Relaxed structures from a DFT study of the coincidence interface of Pnma NiSi(010) with Ta-terminated WC-type TaN(0001)

They can include metastable forms and reference structures, such as a clean host or a free molecule. Learned potentials proposed many of the starting structures, and made any amorphous part.

A slab (N57Ni70Si70Ta76), relaxed in r2SCAN with the first 58 atoms held:
273
Lattice="5.1101 5.5699 0 -15.3303 11.1397 0 0 0 34.0218" pbc="T T F"
N -0.074 0.086 13.785
N -1.903 2.437 13.793
N 1.021 2.714 13.787
N -3.801 4.75 13.832
N -0.84 5.051 13.819
N 2.139 5.364 13.772
N -5.695 7.109 13.848
N 0.242 7.666 13.785
N -10.554 9.184 13.827
N -7.588 9.476 13.819
N -4.634 9.766 13.839
N -12.416 11.509 13.793
N -9.488 11.824 13.774
N -6.497 12.125 13.794
N -11.359 14.149 13.772
N -8.415 14.457 13.768
N -8.675 6.841 13.851
N -2.747 7.384 13.864
N -1.7 10.045 13.869
Ta 0.819 4.392 15.231
Ta 1.862 7.042 15.192
Ta -0.087 9.301 15.244
Ta -7.904 11.197 15.194
Ta -12.706 13.131 15.222
Ta -9.766 13.466 15.199
Ta -6.839 13.784 15.231
Ta -0.34 1.745 15.25
Ta -2.147 4.115 15.342
Ta 3.726 4.629 15.276
Ta -7.13 6.185 15.334
Ta -4.139 6.348 15.318
Ta -1.116 6.737 15.289
Ta -8.928 8.512 15.335
Ta -5.986 8.781 15.282
Ta -3.072 9.076 15.339
Ta -13.846 10.562 15.253
Ta -10.824 10.837 15.32
Ta -4.951 11.445 15.278
Si 2.403 5.701 17.34
Ni -6.505 12.171 17.284
Ni 1.123 1.719 17.362
Si -0.159 3.743 17.433
Ni 0.737 7.537 17.402
Si -10.601 8.76 17.44
Si -7.922 10.109 17.413
Si -12.514 11.301 17.396
Si -9.82 14.911 17.364
Ni -1.857 2.303 17.482
Si -2.525 5.937 17.461
Si -5.017 9.732 17.52
Si -2.6 10.581 17.503
Ni -8.991 12.522 17.456
Ni -11.563 13.456 17.455
Si -5.064 4.278 17.623
Ni -9.11 6.964 17.58
Ni -4.237 7.472 17.62
Ni -6.747 7.99 17.579
Ni -1.676 8.162 17.558
Ta -0.316 1.744 6.598
Ta -5.16 3.796 6.629
Ta -2.202 4.092 6.616
Ta 0.758 4.383 6.602
Ta 3.72 4.673 6.594
Ta -7.036 6.134 6.638
Ta -4.082 6.432 6.636
Ta -1.126 6.729 6.623
Ta 1.833 7.023 6.607
Ta -8.913 8.475 6.624
Ta -5.958 8.77 6.634
Ta -3.004 9.068 6.638
Ta -13.757 10.532 6.595
Ta -10.796 10.821 6.604
Ta -7.836 11.112 6.614
Ta -4.879 11.407 6.629
Ta -12.684 13.172 6.594
Ta -9.721 13.461 6.597
Ta -6.76 13.752 6.608
N -0.048 0.083 8.063
N -1.935 2.432 8.075
N 1.026 2.723 8.066
N -3.819 4.775 8.099
N -0.861 5.069 8.084
N 2.1 5.361 8.068
N -8.652 6.82 8.101
N -5.698 7.114 8.109
N -2.743 7.411 8.105
N 0.214 7.707 8.09
N -10.532 9.165 8.08
N -7.575 9.456 8.093
N -4.619 9.751 8.105
N -1.666 10.048 8.108
N -12.418 11.512 8.065
N -9.458 11.803 8.072
N -6.498 12.096 8.085
N -11.344 14.152 8.061
N -8.382 14.443 8.066
Ta -0.329 1.746 9.474
Ta -5.173 3.796 9.509
Ta -2.214 4.091 9.496
Ta 0.745 4.384 9.479
Ta 3.705 4.676 9.47
Ta -7.054 6.139 9.521
Ta -4.097 6.433 9.518
Ta -1.139 6.728 9.503
Ta 1.821 7.023 9.482
Ta -8.934 8.484 9.504
Ta -5.977 8.776 9.514
Ta -3.021 9.071 9.521
Ta -13.776 10.538 9.472
Ta -10.817 10.829 9.482
Ta -7.858 11.122 9.489
Ta -4.9 11.415 9.508
Ta -12.701 13.177 9.47
Ta -9.742 13.469 9.47
Ta -6.782 13.762 9.485
N -0.055 0.083 10.919
N -1.933 2.433 10.929
N 1.021 2.723 10.919
N -0.863 5.066 10.944
N 2.099 5.359 10.919
N 0.211 7.703 10.945
N -10.543 9.172 10.939
N -12.426 11.513 10.922
N -9.472 11.806 10.925
N -6.507 12.104 10.937
N -11.352 14.155 10.914
N -8.392 14.45 10.918
N -3.821 4.771 10.961
N -8.66 6.826 10.965
N -5.705 7.114 10.972
N -2.748 7.408 10.971
N -7.586 9.46 10.95
N -4.627 9.754 10.967
N -1.673 10.047 10.975
Ta -9.748 13.473 12.348
Ta -0.326 1.746 12.363
Ta -5.168 3.787 12.397
Ta -2.205 4.087 12.398
Ta 0.755 4.381 12.367
Ta 3.706 4.676 12.361
Ta -7.055 6.138 12.425
Ta -4.093 6.425 12.42
Ta -1.135 6.72 12.397
Ta 1.833 7.02 12.358
Ta -8.935 8.492 12.405
Ta -5.977 8.777 12.407
Ta -3.018 9.066 12.426
Ta -13.777 10.54 12.364
Ta -10.822 10.831 12.383
Ta -7.861 11.127 12.366
Ta -4.901 11.421 12.4
Ta -12.703 13.176 12.355
Ta -6.784 13.772 12.373
Si -0.543 1.058 18.918
Ni 3.723 4.474 18.907
Si 2.024 2.957 18.987
Ni -14.131 10.649 19.019
Si -7.966 13.875 18.985
Si -3.288 3.014 19.111
Ni -1.58 4.523 19.094
Ni 0.979 5.095 19.059
Si -0.656 6.718 19.081
Ni -11.563 10.018 19.127
Si -10.646 12.159 19.086
Si -5.766 6.765 19.247
Ni -4.049 5.27 19.303
Si -8.25 8.366 19.275
Si -3.157 8.538 19.311
Ni -6.547 10.016 19.275
Ni -9.017 10.619 19.345
Si -5.634 12.201 19.338
Ni -1.452 10.078 19.378
Ni -3.985 10.697 19.404
Ni -1.566 2.319 20.642
Si 2.69 5.689 20.628
Ni 1.035 1.651 20.671
Si 0.111 3.825 20.712
Si -12.58 11.302 20.732
Ni -11.707 13.501 20.665
Si -10.021 15.007 20.668
Ni 0.993 7.232 20.779
Ni -9.143 12.824 20.804
Si -4.949 3.864 20.925
Si -2.395 5.76 20.865
Ni -1.537 7.928 20.906
Si -10.075 9.405 20.884
Si -7.477 11.282 20.939
Ni -6.635 13.486 20.924
Si -7.502 5.762 21.003
Ni -9.205 7.231 21.014
Ni -4.104 7.256 20.964
Ni -6.656 7.931 21.018
Si -4.992 9.439 20.992
Si -0.59 1.078 22.327
Si 1.996 2.926 22.335
Ni 3.669 4.46 22.337
Si -3.105 2.912 22.428
Ni 1.12 5.101 22.379
Ni -14.222 10.719 22.378
Si -10.802 12.25 22.403
Ni -1.429 4.433 22.45
Si -0.554 6.613 22.49
Ni -11.676 10.057 22.494
Ni -9.125 10.724 22.525
Si -8.261 14.123 22.472
Ni -3.978 5.117 22.564
Si -5.672 6.627 22.625
Si -3.124 8.528 22.589
Si -8.248 8.552 22.626
Ni -1.431 10.018 22.61
Si -5.703 12.211 22.619
Ni -6.558 10.039 22.67
Ni -4.002 10.705 22.653
Ni 1.011 1.677 24.019
Ni -1.51 2.327 24.043
Si 2.728 5.696 24.048
Ni -11.766 13.519 24.044
Si 0.176 3.856 24.092
Ni 1.06 7.202 24.101
Si -12.644 11.334 24.112
Ni -9.234 12.855 24.118
Si -10.086 15.05 24.073
Si -4.92 3.819 24.22
Si -2.36 5.694 24.182
Ni -4.049 7.215 24.224
Ni -9.198 7.259 24.247
Ni -1.492 7.885 24.176
Si -10.098 9.47 24.206
Ni -6.671 13.533 24.201
Si -7.501 5.727 24.295
Ni -6.635 7.911 24.287
Si -4.946 9.402 24.295
Si -7.561 11.352 24.253
Si -0.571 1.092 25.746
Si 1.988 2.9 25.748
Ni 3.654 4.458 25.707
Si -3.053 2.862 25.804
Ni -1.405 4.41 25.796
Ni 1.156 5.076 25.771
Si -0.499 6.588 25.823
Ni -11.719 10.1 25.807
Ni -14.245 10.726 25.768
Si -10.841 12.303 25.798
Si -8.3 14.144 25.819
Ni -3.948 5.06 25.869
Si -5.615 6.586 25.913
Si -3.063 8.5 25.898
Si -8.27 8.592 25.904
Ni -1.403 10.002 25.927
Ni -6.584 10.083 25.914
Ni -4.017 10.702 25.915
Ni -9.181 10.761 25.867
Si -5.697 12.248 25.899
Ni 0.979 1.667 27.328
Ni -6.66 7.919 27.341
Ni -1.51 2.299 27.356
Si -4.841 3.669 27.449
Si 0.211 3.789 27.425
Si 2.847 5.709 27.44
Ni 1.088 7.138 27.352
Ni -4.036 7.195 27.389
Ni -9.246 7.297 27.391
Ni -1.475 7.833 27.371
Si -12.614 11.411 27.437
Si -7.589 11.483 27.445
Ni -9.312 12.922 27.363
Ni -11.827 13.553 27.356
Ni -6.734 13.571 27.352
Si -2.303 5.729 27.456
Si -7.517 5.843 27.455
Si -4.92 9.292 27.455
Si -10.115 9.415 27.474
Si -10.129 15.066 27.463
